Relaxed structures: Im-3m Mo(100) on P42/mnm CoGa3(100)

4 cells of Mo(100) on 1 of CoGa3(100), with [010] along [010]; the film is strained by +0.9% and −2.2% in the plane and +0.5% along its normal. The learned potential PET-MAD placed the film on the substrate, for up to three pairs of terminations. DFT then relaxed up to 6 Å on each side of the interface, with the rest of the substrate held and the rest of the film rigid, and the same atoms of each slab alone.

The interface (Co8Ga24Mo32), relaxed in r2SCAN+rVV10:
64
Lattice="6.1609 0 0 0 6.3547 0 0 0 38.4" pbc="T T F"
Ga 0.928 4.783 7.45
Ga 0.929 1.575 7.45
Co 5.425 0.004 7.551
Ga 3.896 1.667 8.203
Ga 3.894 4.695 8.205
Co 2.094 3.179 8.661
Ga 6.078 3.181 9.549
Ga 6.082 0 9.64
Ga 2.181 1.614 10.481
Co 4.008 3.176 10.532
Ga 2.185 4.742 10.481
Co 0.966 0 11.709
Ga 5.197 1.536 11.703
Ga 5.197 4.819 11.7
Ga 3.08 0 12.645
Ga 3.08 3.177 12.645
Co 5.204 0 13.632
Ga 0.91 1.548 13.598
Ga 0.908 4.807 13.596
Co 2.139 3.178 14.735
Ga 4.213 1.806 14.772
Ga 4.211 4.551 14.772
Ga 5.96 0 15.869
Ga 0.079 3.178 15.966
Ga 2.2 1.486 16.307
Ga 2.198 4.87 16.308
Co 4.077 3.179 16.893
Co 1.162 0.002 17.744
Ga 5.779 1.7 18.401
Ga 5.779 4.661 18.4
Ga 3.015 1.548 18.654
Ga 3.015 4.814 18.654
Mo 1.345 3.181 20.14
Mo 4.455 3.181 20.107
Mo 1.362 0.004 20.16
Mo 4.53 0.004 20.206
Mo 2.917 1.592 21.6
Mo 6.02 1.602 21.639
Mo 2.918 4.771 21.6
Mo 6.02 4.76 21.639
Mo 1.391 3.182 23.249
Mo 4.47 3.181 23.247
Mo 1.396 0.004 23.269
Mo 4.47 0.004 23.256
Mo 2.935 1.594 24.766
Mo 6.015 1.593 24.775
Mo 2.935 4.769 24.766
Mo 6.015 4.769 24.774
Mo 1.395 0.004 26.395
Mo 4.475 0.004 26.395
Mo 1.395 3.181 26.395
Mo 4.475 3.181 26.395
Mo 2.937 1.594 27.937
Mo 6.018 1.594 27.937
Mo 2.937 4.771 27.937
Mo 6.018 4.771 27.937
Mo 1.398 0.004 29.602
Mo 4.478 0.004 29.602
Mo 1.398 3.181 29.602
Mo 4.478 3.181 29.602
Mo 2.945 1.596 30.973
Mo 6.025 1.596 30.973
Mo 2.945 4.774 30.973
Mo 6.025 4.774 30.973

The strained slab of Im-3m Mo(100) alone (Mo32), relaxed in r2SCAN+rVV10:
32
Lattice="6.1609 0 0 0 6.3547 0 0 0 24" pbc="T T F"
Mo 4.629 0.21 6.595
Mo 4.408 2.978 6.595
Mo 1.549 3.387 6.595
Mo 1.329 6.155 6.595
Mo 2.969 1.588 8.044
Mo 6.068 1.6 8.043
Mo 2.988 4.777 8.044
Mo 6.05 4.766 8.044
Mo 1.439 0.003 9.667
Mo 4.518 0.007 9.667
Mo 1.437 3.185 9.667
Mo 4.519 3.18 9.667
Mo 2.978 1.595 11.205
Mo 6.058 1.593 11.205
Mo 2.977 4.77 11.205
Mo 6.059 4.771 11.205
Mo 1.437 0.005 12.816
Mo 4.518 0.005 12.816
Mo 1.437 3.183 12.816
Mo 4.518 3.183 12.816
Mo 2.98 1.595 14.358
Mo 6.06 1.595 14.358
Mo 2.98 4.773 14.358
Mo 6.06 4.773 14.358
Mo 1.44 0.005 16.024
Mo 4.521 0.005 16.024
Mo 1.44 3.183 16.024
Mo 4.521 3.183 16.024
Mo 2.987 1.598 17.395
Mo 6.068 1.598 17.395
Mo 2.987 4.775 17.395
Mo 6.068 4.775 17.395

The interface (Co8Ga24Mo32), relaxed in r2SCAN+rVV10:
64
Lattice="6.1609 0 0 0 6.3547 0 0 0 38.4" pbc="T T F"
Ga 3.028 3.172 7.181
Ga 3.258 0.029 7.358
Ga 0.927 1.476 8.334
Ga 0.918 4.862 8.327
Co 5.282 6.353 8.516
Ga 3.999 4.654 9.445
Ga 4.003 1.695 9.462
Co 2.089 3.175 9.596
Ga 6.128 3.181 10.506
Ga 6.136 6.352 10.582
Ga 2.131 1.645 11.458
Co 4.021 3.177 11.49
Ga 2.136 4.711 11.454
Co 0.956 0 12.663
Ga 5.228 1.55 12.685
Ga 5.228 4.804 12.685
Ga 3.08 0 13.618
Ga 3.08 3.177 13.618
Co 5.221 0.001 14.544
Ga 0.972 1.628 14.532
Ga 0.971 4.726 14.53
Ga 4.111 1.651 15.794
Co 2.266 3.178 15.815
Ga 4.11 4.706 15.793
Ga 0.17 6.353 16.535
Ga 0.259 3.177 16.968
Co 4.245 3.18 17.6
Ga 2.346 4.531 18.15
Ga 2.346 1.828 18.15
Co 1.052 0.002 18.558
Ga 4.98 1.397 18.869
Ga 4.979 4.965 18.869
Mo 0.358 3.182 20.225
Mo 3.111 0.004 20.288
Mo 3.337 3.181 20.338
Mo 0.145 0.004 20.591
Mo 1.757 1.613 21.897
Mo 4.807 1.622 21.854
Mo 4.807 4.742 21.854
Mo 1.757 4.751 21.898
Mo 0.211 0.005 23.534
Mo 3.283 0.005 23.491
Mo 0.214 3.182 23.472
Mo 3.299 3.182 23.485
Mo 1.75 1.597 25.024
Mo 4.829 1.597 25.014
Mo 1.75 4.768 25.024
Mo 4.829 4.768 25.013
Mo 0.213 0.005 26.641
Mo 3.293 0.005 26.641
Mo 0.213 3.182 26.641
Mo 3.293 3.182 26.641
Mo 1.755 1.595 28.183
Mo 4.835 1.595 28.183
Mo 1.755 4.772 28.183
Mo 4.835 4.772 28.183
Mo 0.216 0.004 29.848
Mo 3.296 0.004 29.848
Mo 0.216 3.182 29.848
Mo 3.296 3.182 29.848
Mo 1.763 1.597 31.219
Mo 4.843 1.597 31.219
Mo 1.763 4.774 31.219
Mo 4.843 4.774 31.219

The interface (Co8Ga24Mo32), relaxed in r2SCAN+rVV10:
64
Lattice="6.1609 0 0 0 6.3547 0 0 0 38.4" pbc="T T F"
Ga 3.22 0.008 7.13
Ga 0.973 1.493 8.047
Ga 0.966 4.848 8.045
Co 5.306 6.353 8.176
Ga 3.977 1.74 9.033
Ga 3.974 4.611 9.026
Co 2.08 3.175 9.307
Ga 6.116 3.18 10.186
Ga 6.099 6.354 10.263
Ga 2.146 1.627 11.133
Ga 2.151 4.729 11.129
Co 4.02 3.177 11.153
Ga 5.2 1.537 12.342
Ga 5.198 4.819 12.34
Co 0.959 0 12.35
Ga 3.08 0 13.279
Ga 3.08 3.177 13.279
Co 5.168 0.005 14.249
Ga 0.919 1.548 14.25
Ga 0.891 4.793 14.233
Co 2.155 3.183 15.353
Ga 4.312 4.466 15.403
Ga 3.795 1.492 15.633
Ga 6.062 0.174 16.373
Ga 0.183 2.998 16.651
Ga 2.186 5.069 16.696
Co 4.076 3.139 17.38
Co 1.069 6.265 18.313
Ga 2.61 1.57 18.52
Ga 5.357 1.348 18.822
Ga 5.418 4.444 18.881
Ga 2.368 4.311 19.058
Mo 0.797 2.726 20.534
Mo 3.904 2.805 20.479
Mo 3.826 6.035 20.5
Mo 0.724 5.942 20.579
Mo 2.309 1.203 22.003
Mo 5.381 1.186 21.999
Mo 2.301 4.38 21.984
Mo 5.375 4.362 21.978
Mo 0.762 2.78 23.624
Mo 3.845 2.79 23.613
Mo 0.757 5.955 23.644
Mo 3.837 5.964 23.617
Mo 2.295 1.19 25.14
Mo 5.373 1.194 25.138
Mo 2.295 4.369 25.133
Mo 5.374 4.369 25.133
Mo 0.755 2.781 26.764
Mo 3.835 2.781 26.764
Mo 0.755 5.958 26.764
Mo 3.835 5.958 26.764
Mo 2.297 1.193 28.306
Mo 5.377 1.193 28.306
Mo 2.297 4.371 28.306
Mo 5.377 4.371 28.306
Mo 0.758 2.781 29.972
Mo 3.838 2.781 29.972
Mo 0.758 5.958 29.972
Mo 3.838 5.958 29.972
Mo 2.305 1.196 31.342
Mo 5.385 1.196 31.342
Mo 2.305 4.373 31.342
Mo 5.385 4.373 31.342
